Relaxed structures from a DFT study of an adlayer of CH3O on Si-terminated TaSi2(10-12)

They can include metastable forms and reference structures, such as a clean host or a free molecule. Learned potentials proposed many of the starting structures, and made any amorphous part.

A slab (CH3OSi60Ta27), relaxed in rev-vdW-DF2 with the first 45 atoms held:
92
Lattice="14.3049 0 0 -4.6427 10.6756 0 0 0 25" pbc="T T F"
Si 10.787 1.638 6
Si 6.519 2.264 6.038
Si -0.298 5.197 6
Si 9.74 5.822 6.038
Si 2.923 8.755 6
Si -1.344 9.381 6.038
Si 13.721 0.529 6.488
Si 2.636 4.087 6.488
Si 5.857 7.646 6.488
Ta 8.317 0.564 6.88
Si 4.068 1.101 6.86
Ta 11.538 4.123 6.88
Si 7.289 4.66 6.86
Ta 0.454 7.681 6.88
Si 10.509 8.218 6.86
Ta 0.257 3.004 7.31
Ta 3.478 6.563 7.31
Ta 6.698 10.121 7.31
Ta 1.67 0.107 7.74
Ta 4.891 3.665 7.74
Ta 8.112 7.224 7.74
Si 9.069 3.049 7.759
Si -2.015 6.607 7.759
Si 1.205 10.166 7.759
Si 12.182 1.921 8.132
Si 1.098 5.48 8.132
Si 4.319 9.038 8.132
Si 6.761 2.045 8.581
Si 2.493 2.671 8.62
Si 9.981 5.604 8.581
Si 5.714 6.229 8.62
Si -1.103 9.162 8.581
Si 8.935 9.788 8.62
Si 9.695 0.936 9.069
Si -1.389 4.494 9.069
Si 1.831 8.053 9.069
Si 0.042 1.508 9.442
Si 3.263 5.067 9.442
Si 6.483 8.625 9.442
Ta 4.291 0.971 9.461
Ta 7.512 4.53 9.461
Ta 10.733 8.088 9.461
Ta 10.536 3.411 9.891
Ta -0.548 6.97 9.891
Ta 2.672 10.528 9.891
Ta 11.948 0.517 10.309
Si 5.039 3.438 10.307
Ta 0.862 4.071 10.3
Si 8.264 7.006 10.306
Ta 4.083 7.628 10.303
Si -2.816 10.558 10.308
Si 8.178 2.315 10.7
Si 11.391 5.89 10.699
Si 0.312 9.444 10.698
Si 12.779 3.078 11.158
Si 5.933 6.027 11.234
Si 1.693 6.633 11.171
Si 4.917 10.193 11.183
Si 2.703 2.458 11.255
Si 9.144 9.582 11.256
Si 5.64 1.361 11.721
Si 8.876 4.925 11.713
Si -2.217 8.479 11.707
Ta 0.292 1.407 12.019
Ta 3.512 4.963 12.022
Ta 6.733 8.522 12.021
Si 10.401 1.918 12.188
Si -0.705 5.479 12.185
Si 2.532 9.023 12.205
Ta 3.315 0.23 12.385
Ta 6.51 3.81 12.389
Ta 9.755 7.357 12.376
Ta 7.902 0.864 12.83
Ta 0.039 8.012 12.831
Si 1.124 3.821 12.937
Ta 11.141 4.464 12.873
Si 12.226 0.248 12.952
Si 4.367 7.346 12.951
Si 4.142 2.664 13.242
Si 7.324 6.246 13.248
Si -3.708 9.779 13.237
Si 8.733 3.197 13.541
Si 12.826 2.659 13.551
Si 1.672 6.19 13.574
Si -2.236 6.894 13.623
Si 4.848 9.688 13.581
Si 0.99 10.411 13.613
O 9.807 4.062 14.602
C 10.11 3.771 15.982
H 10.644 2.812 16.054
H 10.748 4.583 16.355
H 9.17 3.732 16.55

A slab (CH3OSi60Ta27), relaxed in rev-vdW-DF2 with the first 45 atoms held:
92
Lattice="14.3049 0 0 -4.6427 10.6756 0 0 0 25" pbc="T T F"
Si 10.787 1.638 6
Si 6.519 2.264 6.038
Si -0.298 5.197 6
Si 9.74 5.822 6.038
Si 2.923 8.755 6
Si -1.344 9.381 6.038
Si 13.721 0.529 6.488
Si 2.636 4.087 6.488
Si 5.857 7.646 6.488
Ta 8.317 0.564 6.88
Si 4.068 1.101 6.86
Ta 11.538 4.123 6.88
Si 7.289 4.66 6.86
Ta 0.454 7.681 6.88
Si 10.509 8.218 6.86
Ta 0.257 3.004 7.31
Ta 3.478 6.563 7.31
Ta 6.698 10.121 7.31
Ta 1.67 0.107 7.74
Ta 4.891 3.665 7.74
Ta 8.112 7.224 7.74
Si 9.069 3.049 7.759
Si -2.015 6.607 7.759
Si 1.205 10.166 7.759
Si 12.182 1.921 8.132
Si 1.098 5.48 8.132
Si 4.319 9.038 8.132
Si 6.761 2.045 8.581
Si 2.493 2.671 8.62
Si 9.981 5.604 8.581
Si 5.714 6.229 8.62
Si -1.103 9.162 8.581
Si 8.935 9.788 8.62
Si 9.695 0.936 9.069
Si -1.389 4.494 9.069
Si 1.831 8.053 9.069
Si 0.042 1.508 9.442
Si 3.263 5.067 9.442
Si 6.483 8.625 9.442
Ta 4.291 0.971 9.461
Ta 7.512 4.53 9.461
Ta 10.733 8.088 9.461
Ta 10.536 3.411 9.891
Ta -0.548 6.97 9.891
Ta 2.672 10.528 9.891
Ta 11.948 0.517 10.307
Si 5.04 3.438 10.308
Ta 0.863 4.072 10.3
Si 8.263 7.005 10.306
Ta 4.083 7.629 10.304
Si -2.816 10.559 10.308
Si 8.181 2.316 10.702
Si 11.393 5.889 10.698
Si 0.312 9.444 10.699
Si 12.778 3.075 11.16
Si 5.933 6.025 11.234
Si 1.693 6.633 11.17
Si 4.916 10.193 11.182
Si 2.703 2.458 11.256
Si 9.142 9.582 11.258
Si 5.64 1.361 11.72
Si 8.878 4.923 11.704
Si -2.217 8.479 11.706
Ta 0.291 1.406 12.018
Ta 3.512 4.963 12.022
Ta 6.733 8.523 12.02
Si 10.399 1.926 12.202
Si -0.705 5.477 12.186
Si 2.532 9.023 12.206
Ta 3.315 0.23 12.386
Ta 6.517 3.81 12.391
Ta 9.756 7.355 12.374
Ta 7.899 0.863 12.828
Ta 0.038 8.012 12.832
Si 1.124 3.822 12.937
Ta 11.138 4.469 12.875
Si 12.22 0.257 12.952
Si 4.365 7.349 12.951
Si 4.144 2.664 13.242
Si 7.331 6.248 13.242
Si -3.707 9.778 13.236
Si 8.737 3.201 13.548
Si 12.839 2.668 13.558
Si 1.675 6.193 13.574
Si -2.235 6.897 13.625
Si 4.855 9.695 13.581
Si 0.99 10.412 13.614
O 9.85 3.989 14.62
H 9.169 5.626 15.724
C 9.63 4.641 15.889
H 10.609 4.758 16.371
H 8.973 4.01 16.503

A slab (CH3OSi60Ta27), relaxed in rev-vdW-DF2 with the first 45 atoms held:
92
Lattice="14.3049 0 0 -4.6427 10.6756 0 0 0 25" pbc="T T F"
Si 10.787 1.638 6
Si 6.519 2.264 6.038
Si -0.298 5.197 6
Si 9.74 5.822 6.038
Si 2.923 8.755 6
Si -1.344 9.381 6.038
Si 13.721 0.529 6.488
Si 2.636 4.087 6.488
Si 5.857 7.646 6.488
Ta 8.317 0.564 6.88
Si 4.068 1.101 6.86
Ta 11.538 4.123 6.88
Si 7.289 4.66 6.86
Ta 0.454 7.681 6.88
Si 10.509 8.218 6.86
Ta 0.257 3.004 7.31
Ta 3.478 6.563 7.31
Ta 6.698 10.121 7.31
Ta 1.67 0.107 7.74
Ta 4.891 3.665 7.74
Ta 8.112 7.224 7.74
Si 9.069 3.049 7.759
Si -2.015 6.607 7.759
Si 1.205 10.166 7.759
Si 12.182 1.921 8.132
Si 1.098 5.48 8.132
Si 4.319 9.038 8.132
Si 6.761 2.045 8.581
Si 2.493 2.671 8.62
Si 9.981 5.604 8.581
Si 5.714 6.229 8.62
Si -1.103 9.162 8.581
Si 8.935 9.788 8.62
Si 9.695 0.936 9.069
Si -1.389 4.494 9.069
Si 1.831 8.053 9.069
Si 0.042 1.508 9.442
Si 3.263 5.067 9.442
Si 6.483 8.625 9.442
Ta 4.291 0.971 9.461
Ta 7.512 4.53 9.461
Ta 10.733 8.088 9.461
Ta 10.536 3.411 9.891
Ta -0.548 6.97 9.891
Ta 2.672 10.528 9.891
Ta 11.95 0.516 10.302
Si 5.063 3.447 10.318
Ta 0.868 4.076 10.297
Si 8.267 7.003 10.308
Ta 4.085 7.633 10.299
Si -2.814 10.561 10.32
Si 8.182 2.324 10.695
Si 11.4 5.887 10.693
Si 0.319 9.441 10.69
Si 12.773 3.093 11.176
Si 1.685 6.651 11.17
Si 9.149 9.579 11.241
Si 4.92 10.206 11.173
Si 2.683 2.441 11.255
Si 5.926 6.018 11.254
Si 5.638 1.34 11.75
Si 8.875 4.929 11.711
Si -2.215 8.494 11.709
Ta 0.273 1.415 12.018
Ta 3.488 4.994 12.017
Ta 6.735 8.526 12.021
Si 10.411 1.927 12.206
Si -0.693 5.489 12.214
Si 2.565 9.027 12.171
Ta 3.325 0.222 12.431
Ta 6.571 3.789 12.393
Ta 9.767 7.357 12.378
Ta 7.922 0.916 12.842
Ta 11.133 4.482 12.84
Ta 0.047 8.033 12.838
Si 12.22 0.261 12.947
Si 1.092 3.831 12.927
Si 4.361 7.384 12.946
Si 4.217 2.81 13.159
Si 7.367 6.229 13.242
Si -3.75 9.792 13.25
Si 12.728 2.626 13.578
Si 8.882 3.315 13.614
Si 1.675 6.207 13.58
Si -2.22 6.884 13.618
Si 4.902 9.752 13.576
Si 1.1 10.322 13.609
O 3.591 1.597 14.231
H 1.853 1.949 15.329
C 2.917 1.724 15.5
H 3.02 0.766 16.026
H 3.391 2.529 16.079

A slab (CH3OSi60Ta27), relaxed in rev-vdW-DF2 with the first 45 atoms held:
92
Lattice="14.3049 0 0 -4.6427 10.6756 0 0 0 25" pbc="T T F"
Si 10.787 1.638 6
Si 6.519 2.264 6.038
Si -0.298 5.197 6
Si 9.74 5.822 6.038
Si 2.923 8.755 6
Si -1.344 9.381 6.038
Si 13.721 0.529 6.488
Si 2.636 4.087 6.488
Si 5.857 7.646 6.488
Ta 8.317 0.564 6.88
Si 4.068 1.101 6.86
Ta 11.538 4.123 6.88
Si 7.289 4.66 6.86
Ta 0.454 7.681 6.88
Si 10.509 8.218 6.86
Ta 0.257 3.004 7.31
Ta 3.478 6.563 7.31
Ta 6.698 10.121 7.31
Ta 1.67 0.107 7.74
Ta 4.891 3.665 7.74
Ta 8.112 7.224 7.74
Si 9.069 3.049 7.759
Si -2.015 6.607 7.759
Si 1.205 10.166 7.759
Si 12.182 1.921 8.132
Si 1.098 5.48 8.132
Si 4.319 9.038 8.132
Si 6.761 2.045 8.581
Si 2.493 2.671 8.62
Si 9.981 5.604 8.581
Si 5.714 6.229 8.62
Si -1.103 9.162 8.581
Si 8.935 9.788 8.62
Si 9.695 0.936 9.069
Si -1.389 4.494 9.069
Si 1.831 8.053 9.069
Si 0.042 1.508 9.442
Si 3.263 5.067 9.442
Si 6.483 8.625 9.442
Ta 4.291 0.971 9.461
Ta 7.512 4.53 9.461
Ta 10.733 8.088 9.461
Ta 10.536 3.411 9.891
Ta -0.548 6.97 9.891
Ta 2.672 10.528 9.891
Si 5.038 3.436 10.31
Ta 0.866 4.073 10.301
Si 8.257 6.994 10.312
Ta 4.083 7.634 10.299
Si -2.813 10.557 10.313
Ta 11.959 0.522 10.364
Si 8.158 2.331 10.698
Si 11.395 5.889 10.696
Si 0.313 9.445 10.696
Si 12.801 3.15 11.191
Si 5.915 6.011 11.246
Si 1.695 6.64 11.164
Si 9.2 9.54 11.159
Si 4.929 10.222 11.204
Si 2.709 2.456 11.253
Si 5.639 1.36 11.718
Si 8.854 4.92 11.717
Si -2.205 8.471 11.699
Ta 0.293 1.398 12.019
Ta 3.502 4.964 12.021
Ta 6.718 8.508 12.028
Si 10.334 1.93 12.169
Si -0.674 5.487 12.2
Si 2.539 9.044 12.199
Ta 3.314 0.227 12.392
Ta 6.526 3.791 12.381
Ta 9.763 7.337 12.382
Ta 7.895 0.911 12.849
Ta 0.051 8.035 12.84
Si 1.147 3.806 12.94
Ta 11.118 4.492 12.858
Si 4.338 7.357 12.939
Si 7.9 10.582 13.074
Si 4.141 2.66 13.249
Si 7.347 6.218 13.238
Si -3.747 9.774 13.254
Si 12.458 2.209 13.372
Si 8.815 3.322 13.611
Si 1.696 6.214 13.561
Si -2.216 6.888 13.609
Si 4.807 9.69 13.587
Si 0.987 10.427 13.618
O 12.121 3.377 14.592
H -0.506 4.402 15.318
C -1.386 3.859 15.695
H -1.066 3.003 16.304
H 12.284 4.531 16.287

A slab (CH3OSi60Ta27), relaxed in rev-vdW-DF2 with the first 45 atoms held:
92
Lattice="14.3049 0 0 -4.6427 10.6756 0 0 0 25" pbc="T T F"
Si 10.787 1.638 6
Si 6.519 2.264 6.038
Si -0.298 5.197 6
Si 9.74 5.822 6.038
Si 2.923 8.755 6
Si -1.344 9.381 6.038
Si 13.721 0.529 6.488
Si 2.636 4.087 6.488
Si 5.857 7.646 6.488
Ta 8.317 0.564 6.88
Si 4.068 1.101 6.86
Ta 11.538 4.123 6.88
Si 7.289 4.66 6.86
Ta 0.454 7.681 6.88
Si 10.509 8.218 6.86
Ta 0.257 3.004 7.31
Ta 3.478 6.563 7.31
Ta 6.698 10.121 7.31
Ta 1.67 0.107 7.74
Ta 4.891 3.665 7.74
Ta 8.112 7.224 7.74
Si 9.069 3.049 7.759
Si -2.015 6.607 7.759
Si 1.205 10.166 7.759
Si 12.182 1.921 8.132
Si 1.098 5.48 8.132
Si 4.319 9.038 8.132
Si 6.761 2.045 8.581
Si 2.493 2.671 8.62
Si 9.981 5.604 8.581
Si 5.714 6.229 8.62
Si -1.103 9.162 8.581
Si 8.935 9.788 8.62
Si 9.695 0.936 9.069
Si -1.389 4.494 9.069
Si 1.831 8.053 9.069
Si 0.042 1.508 9.442
Si 3.263 5.067 9.442
Si 6.483 8.625 9.442
Ta 4.291 0.971 9.461
Ta 7.512 4.53 9.461
Ta 10.733 8.088 9.461
Ta 10.536 3.411 9.891
Ta -0.548 6.97 9.891
Ta 2.672 10.528 9.891
Si 5.037 3.436 10.312
Ta 0.866 4.072 10.303
Si 8.256 6.994 10.312
Ta 4.083 7.633 10.299
Si -2.813 10.557 10.312
Ta 11.959 0.52 10.366
Si 8.154 2.33 10.696
Si 11.392 5.89 10.695
Si 0.312 9.445 10.697
Si 12.8 3.149 11.199
Si 5.916 6.013 11.248
Si 1.694 6.639 11.167
Si 9.204 9.539 11.154
Si 4.93 10.223 11.207
Si 2.71 2.458 11.254
Si 5.638 1.36 11.718
Si 8.856 4.921 11.718
Si -2.204 8.468 11.697
Ta 0.295 1.397 12.013
Ta 3.503 4.963 12.02
Ta 6.72 8.512 12.029
Si 10.326 1.927 12.156
Si -0.677 5.489 12.195
Si 2.538 9.042 12.199
Ta 3.312 0.227 12.393
Ta 6.526 3.792 12.385
Ta 9.761 7.338 12.382
Ta 7.893 0.911 12.849
Ta 0.051 8.033 12.84
Si 1.145 3.795 12.949
Ta 11.116 4.487 12.856
Si 4.336 7.352 12.939
Si 7.931 10.568 13.096
Si 7.35 6.217 13.24
Si 4.141 2.66 13.251
Si -3.746 9.774 13.255
Si 12.443 2.192 13.364
Si 8.818 3.32 13.61
Si 1.678 6.195 13.564
Si -2.219 6.887 13.606
Si 4.802 9.685 13.586
Si 0.986 10.426 13.617
O 12.227 3.44 14.549
C 11.821 3.28 15.928
H 10.881 2.712 15.986
H 11.674 4.285 16.343
H 12.622 2.759 16.472

A slab (C4H12O4Si60Ta27), relaxed in rev-vdW-DF2 with the first 45 atoms held:
107
Lattice="14.3049 0 0 -4.6427 10.6756 0 0 0 25" pbc="T T F"
Si 10.787 1.638 6
Si 6.519 2.264 6.038
Si -0.298 5.197 6
Si 9.74 5.822 6.038
Si 2.923 8.755 6
Si -1.344 9.381 6.038
Si 13.721 0.529 6.488
Si 2.636 4.087 6.488
Si 5.857 7.646 6.488
Ta 8.317 0.564 6.88
Si 4.068 1.101 6.86
Ta 11.538 4.123 6.88
Si 7.289 4.66 6.86
Ta 0.454 7.681 6.88
Si 10.509 8.218 6.86
Ta 0.257 3.004 7.31
Ta 3.478 6.563 7.31
Ta 6.698 10.121 7.31
Ta 1.67 0.107 7.74
Ta 4.891 3.665 7.74
Ta 8.112 7.224 7.74
Si 9.069 3.049 7.759
Si -2.015 6.607 7.759
Si 1.205 10.166 7.759
Si 12.182 1.921 8.132
Si 1.098 5.48 8.132
Si 4.319 9.038 8.132
Si 6.761 2.045 8.581
Si 2.493 2.671 8.62
Si 9.981 5.604 8.581
Si 5.714 6.229 8.62
Si -1.103 9.162 8.581
Si 8.935 9.788 8.62
Si 9.695 0.936 9.069
Si -1.389 4.494 9.069
Si 1.831 8.053 9.069
Si 0.042 1.508 9.442
Si 3.263 5.067 9.442
Si 6.483 8.625 9.442
Ta 4.291 0.971 9.461
Ta 7.512 4.53 9.461
Ta 10.733 8.088 9.461
Ta 10.536 3.411 9.891
Ta -0.548 6.97 9.891
Ta 2.672 10.528 9.891
Ta 11.942 0.515 10.305
Si 5.051 3.453 10.301
Ta 0.86 4.075 10.299
Si 8.262 7.003 10.292
Ta 4.081 7.632 10.301
Si -2.819 10.56 10.302
Si 8.18 2.317 10.704
Si 11.393 5.881 10.703
Si 0.312 9.435 10.698
Si 2.684 2.462 11.236
Si 12.771 3.068 11.162
Si 5.935 6.038 11.234
Si 1.685 6.633 11.163
Si 9.159 9.597 11.223
Si 4.92 10.187 11.158
Si 5.645 1.359 11.74
Si 8.874 4.939 11.716
Si -2.221 8.504 11.722
Ta 0.287 1.408 12.01
Ta 3.498 4.986 12.01
Ta 6.745 8.519 12.017
Si 2.534 9.001 12.148
Si 10.375 1.902 12.165
Si -0.73 5.462 12.171
Ta 3.284 0.254 12.398
Ta 6.531 3.822 12.371
Ta 9.721 7.389 12.369
Ta 7.912 0.856 12.856
Si 1.085 3.801 12.935
Ta 11.124 4.415 12.857
Ta 0.032 7.963 12.852
Si 12.238 0.225 12.952
Si 4.378 7.346 12.951
Si 4.197 2.807 13.155
Si 7.326 6.239 13.255
Si -3.798 9.811 13.269
Si 8.751 3.202 13.537
Si -2.358 6.765 13.542
Si 4.928 9.701 13.55
Si 0.94 10.258 13.49
Si 12.775 2.577 13.555
Si 1.687 6.131 13.563
O 3.565 1.625 14.267
O 6.542 0.492 14.627
O 9.799 4.064 14.632
O -1.301 7.626 14.632
H 1.788 2.126 15.245
C 2.821 1.824 15.479
C 6.855 0.12 15.978
H 2.809 0.869 16.024
C 10.098 3.752 15.999
H -0.512 6.28 16.025
C -0.986 7.274 15.986
H 2.741 9.83 16
H 3.314 2.601 16.082
H 10.611 2.779 16.065
H 7.504 0.903 16.395
H 10.759 4.542 16.382
H -0.283 8.028 16.369
H 5.922 0.056 16.559
H 9.162 3.731 16.576
H -1.91 7.281 16.584

A slab (C4H12O4Si60Ta27), relaxed in rev-vdW-DF2 with the first 45 atoms held:
107
Lattice="14.3049 0 0 -4.6427 10.6756 0 0 0 25" pbc="T T F"
Si 10.787 1.638 6
Si 6.519 2.264 6.038
Si -0.298 5.197 6
Si 9.74 5.822 6.038
Si 2.923 8.755 6
Si -1.344 9.381 6.038
Si 13.721 0.529 6.488
Si 2.636 4.087 6.488
Si 5.857 7.646 6.488
Ta 8.317 0.564 6.88
Si 4.068 1.101 6.86
Ta 11.538 4.123 6.88
Si 7.289 4.66 6.86
Ta 0.454 7.681 6.88
Si 10.509 8.218 6.86
Ta 0.257 3.004 7.31
Ta 3.478 6.563 7.31
Ta 6.698 10.121 7.31
Ta 1.67 0.107 7.74
Ta 4.891 3.665 7.74
Ta 8.112 7.224 7.74
Si 9.069 3.049 7.759
Si -2.015 6.607 7.759
Si 1.205 10.166 7.759
Si 12.182 1.921 8.132
Si 1.098 5.48 8.132
Si 4.319 9.038 8.132
Si 6.761 2.045 8.581
Si 2.493 2.671 8.62
Si 9.981 5.604 8.581
Si 5.714 6.229 8.62
Si -1.103 9.162 8.581
Si 8.935 9.788 8.62
Si 9.695 0.936 9.069
Si -1.389 4.494 9.069
Si 1.831 8.053 9.069
Si 0.042 1.508 9.442
Si 3.263 5.067 9.442
Si 6.483 8.625 9.442
Ta 4.291 0.971 9.461
Ta 7.512 4.53 9.461
Ta 10.733 8.088 9.461
Ta 10.536 3.411 9.891
Ta -0.548 6.97 9.891
Ta 2.672 10.528 9.891
Ta 11.946 0.517 10.297
Si 5.042 3.445 10.293
Ta 0.861 4.074 10.302
Si 8.265 7.002 10.303
Ta 4.079 7.633 10.303
Si -2.811 10.571 10.301
Si 8.174 2.322 10.703
Si 11.395 5.875 10.698
Si 0.318 9.436 10.706
Si 2.716 2.479 11.231
Si 12.77 3.073 11.165
Si 5.937 6.039 11.224
Si 1.699 6.629 11.156
Si 9.125 9.58 11.236
Si 4.909 10.184 11.162
Si 5.654 1.38 11.707
Si 8.864 4.945 11.715
Si -2.219 8.476 11.738
Ta 0.279 1.428 12.008
Ta 3.524 4.963 12.017
Ta 6.73 8.527 12.008
Si -0.686 5.44 12.149
Si 10.356 1.904 12.181
Si 2.511 9.023 12.175
Ta 3.315 0.265 12.375
Ta 6.506 3.829 12.371
Ta 9.723 7.371 12.4
Si 12.17 0.249 12.932
Ta 7.9 0.857 12.857
Ta 11.114 4.407 12.858
Ta 0.045 7.971 12.852
Si 1.161 3.789 12.952
Si 4.37 7.354 12.95
Si 4.107 2.685 13.25
Si -3.665 9.924 13.152
Si 7.289 6.255 13.266
Si 8.726 3.204 13.542
Si 1.709 6.149 13.548
Si -2.284 6.7 13.487
Si 0.887 10.322 13.543
Si 12.788 2.583 13.57
Si 4.933 9.711 13.561
O 10.009 8.758 14.28
O 6.631 0.415 14.649
O 9.835 3.963 14.648
O -1.324 7.608 14.624
H 8.203 9.212 15.229
C 9.255 9.003 15.478
H 5.992 2.126 15.66
H 9.15 5.65 15.662
C 6.39 1.122 15.875
C 9.59 4.663 15.874
H -0.502 6.255 15.995
C -1.007 7.234 15.974
H 9.691 9.86 16.013
H 9.314 8.1 16.103
H 7.352 1.201 16.402
H 10.555 4.778 16.387
H -0.334 8.001 16.381
H 5.669 0.557 16.483
H 8.899 4.075 16.497
H -1.935 7.195 16.564

A slab (C4H12O4Si60Ta27), relaxed in rev-vdW-DF2 with the first 45 atoms held:
107
Lattice="14.3049 0 0 -4.6427 10.6756 0 0 0 25" pbc="T T F"
Si 10.787 1.638 6
Si 6.519 2.264 6.038
Si -0.298 5.197 6
Si 9.74 5.822 6.038
Si 2.923 8.755 6
Si -1.344 9.381 6.038
Si 13.721 0.529 6.488
Si 2.636 4.087 6.488
Si 5.857 7.646 6.488
Ta 8.317 0.564 6.88
Si 4.068 1.101 6.86
Ta 11.538 4.123 6.88
Si 7.289 4.66 6.86
Ta 0.454 7.681 6.88
Si 10.509 8.218 6.86
Ta 0.257 3.004 7.31
Ta 3.478 6.563 7.31
Ta 6.698 10.121 7.31
Ta 1.67 0.107 7.74
Ta 4.891 3.665 7.74
Ta 8.112 7.224 7.74
Si 9.069 3.049 7.759
Si -2.015 6.607 7.759
Si 1.205 10.166 7.759
Si 12.182 1.921 8.132
Si 1.098 5.48 8.132
Si 4.319 9.038 8.132
Si 6.761 2.045 8.581
Si 2.493 2.671 8.62
Si 9.981 5.604 8.581
Si 5.714 6.229 8.62
Si -1.103 9.162 8.581
Si 8.935 9.788 8.62
Si 9.695 0.936 9.069
Si -1.389 4.494 9.069
Si 1.831 8.053 9.069
Si 0.042 1.508 9.442
Si 3.263 5.067 9.442
Si 6.483 8.625 9.442
Ta 4.291 0.971 9.461
Ta 7.512 4.53 9.461
Ta 10.733 8.088 9.461
Ta 10.536 3.411 9.891
Ta -0.548 6.97 9.891
Ta 2.672 10.528 9.891
Ta 11.945 0.517 10.298
Si 5.043 3.445 10.293
Ta 0.861 4.073 10.301
Si 8.265 7.001 10.303
Ta 4.079 7.632 10.306
Si -2.813 10.57 10.3
Si 8.174 2.324 10.704
Si 11.395 5.875 10.697
Si 0.316 9.434 10.704
Si 2.716 2.48 11.233
Si 12.769 3.073 11.165
Si 5.939 6.038 11.222
Si 1.699 6.628 11.158
Si 9.124 9.579 11.236
Si 4.908 10.185 11.16
Si 5.653 1.381 11.715
Si 8.864 4.944 11.715
Si -2.218 8.476 11.739
Ta 0.279 1.427 12.008
Ta 3.524 4.961 12.018
Ta 6.729 8.527 12.009
Si -0.686 5.441 12.149
Si 10.354 1.907 12.18
Si 2.511 9.018 12.163
Ta 3.31 0.265 12.371
Ta 6.506 3.831 12.373
Ta 9.723 7.37 12.399
Si 12.166 0.25 12.933
Ta 7.9 0.853 12.852
Ta 11.115 4.407 12.859
Ta 0.047 7.971 12.854
Si 1.159 3.786 12.951
Si 4.377 7.343 12.953
Si -3.666 9.923 13.152
Si 4.105 2.681 13.256
Si 7.288 6.257 13.265
Si 8.725 3.204 13.546
Si 1.704 6.141 13.55
Si -2.283 6.701 13.488
Si 0.887 10.318 13.536
Si 12.788 2.582 13.57
Si 4.914 9.697 13.554
O 10.009 8.756 14.279
O 6.579 0.503 14.629
O 9.839 3.965 14.648
O -1.324 7.608 14.627
H 8.207 9.217 15.231
C 9.257 8.999 15.479
H 9.137 5.645 15.665
C 9.596 4.665 15.875
C 6.887 0.184 15.993
H -0.498 6.251 15.992
C -1.004 7.229 15.975
H 9.7 9.849 16.02
H 9.309 8.091 16.098
H 2.753 9.885 16.053
H 7.553 0.97 16.375
H 10.564 4.798 16.378
H -0.334 7.997 16.385
H 8.92 4.068 16.505
H 5.953 0.165 16.576
H -1.933 7.185 16.566

A slab (C4H12O4Si60Ta27), relaxed in rev-vdW-DF2 with the first 45 atoms held:
107
Lattice="14.3049 0 0 -4.6427 10.6756 0 0 0 25" pbc="T T F"
Si 10.787 1.638 6
Si 6.519 2.264 6.038
Si -0.298 5.197 6
Si 9.74 5.822 6.038
Si 2.923 8.755 6
Si -1.344 9.381 6.038
Si 13.721 0.529 6.488
Si 2.636 4.087 6.488
Si 5.857 7.646 6.488
Ta 8.317 0.564 6.88
Si 4.068 1.101 6.86
Ta 11.538 4.123 6.88
Si 7.289 4.66 6.86
Ta 0.454 7.681 6.88
Si 10.509 8.218 6.86
Ta 0.257 3.004 7.31
Ta 3.478 6.563 7.31
Ta 6.698 10.121 7.31
Ta 1.67 0.107 7.74
Ta 4.891 3.665 7.74
Ta 8.112 7.224 7.74
Si 9.069 3.049 7.759
Si -2.015 6.607 7.759
Si 1.205 10.166 7.759
Si 12.182 1.921 8.132
Si 1.098 5.48 8.132
Si 4.319 9.038 8.132
Si 6.761 2.045 8.581
Si 2.493 2.671 8.62
Si 9.981 5.604 8.581
Si 5.714 6.229 8.62
Si -1.103 9.162 8.581
Si 8.935 9.788 8.62
Si 9.695 0.936 9.069
Si -1.389 4.494 9.069
Si 1.831 8.053 9.069
Si 0.042 1.508 9.442
Si 3.263 5.067 9.442
Si 6.483 8.625 9.442
Ta 4.291 0.971 9.461
Ta 7.512 4.53 9.461
Ta 10.733 8.088 9.461
Ta 10.536 3.411 9.891
Ta -0.548 6.97 9.891
Ta 2.672 10.528 9.891
Ta 11.943 0.515 10.303
Si 5.052 3.453 10.302
Ta 0.861 4.076 10.299
Si 8.261 7.003 10.292
Ta 4.081 7.633 10.302
Si -2.819 10.561 10.301
Si 8.181 2.319 10.706
Si 11.393 5.879 10.701
Si 0.312 9.435 10.698
Si 2.685 2.462 11.236
Si 12.772 3.067 11.164
Si 5.935 6.037 11.232
Si 1.685 6.632 11.162
Si 9.157 9.598 11.225
Si 4.92 10.187 11.156
Si 5.645 1.359 11.739
Si 8.876 4.938 11.708
Si -2.222 8.505 11.722
Ta 0.288 1.408 12.009
Ta 3.498 4.986 12.011
Ta 6.745 8.521 12.016
Si 2.534 9.001 12.148
Si 10.375 1.907 12.176
Si -0.728 5.459 12.171
Ta 3.283 0.255 12.398
Ta 6.537 3.823 12.376
Ta 9.721 7.387 12.368
Si 12.231 0.236 12.95
Ta 7.91 0.854 12.852
Si 1.088 3.8 12.934
Ta 11.124 4.418 12.862
Ta 0.031 7.962 12.852
Si 4.38 7.349 12.952
Si 4.198 2.808 13.156
Si 7.328 6.243 13.249
Si -3.797 9.809 13.269
Si 8.751 3.207 13.544
Si -2.358 6.765 13.536
Si 4.932 9.709 13.548
Si 0.94 10.257 13.49
Si 12.793 2.59 13.563
Si 1.688 6.132 13.563
O 3.565 1.625 14.267
O 6.543 0.491 14.625
O -1.306 7.621 14.634
O 9.85 3.974 14.652
H 1.787 2.126 15.244
C 2.82 1.824 15.479
H 9.233 5.698 15.655
C 9.604 4.684 15.875
C 6.861 0.119 15.975
H 2.808 0.869 16.023
H -0.522 6.245 16.001
C -0.982 7.245 15.98
H 2.748 9.829 15.995
H 3.312 2.601 16.083
H 7.513 0.901 16.389
H 10.557 4.741 16.42
H -0.265 7.984 16.367
H 8.859 4.135 16.47
H 5.93 0.054 16.559
H -1.9 7.255 16.587
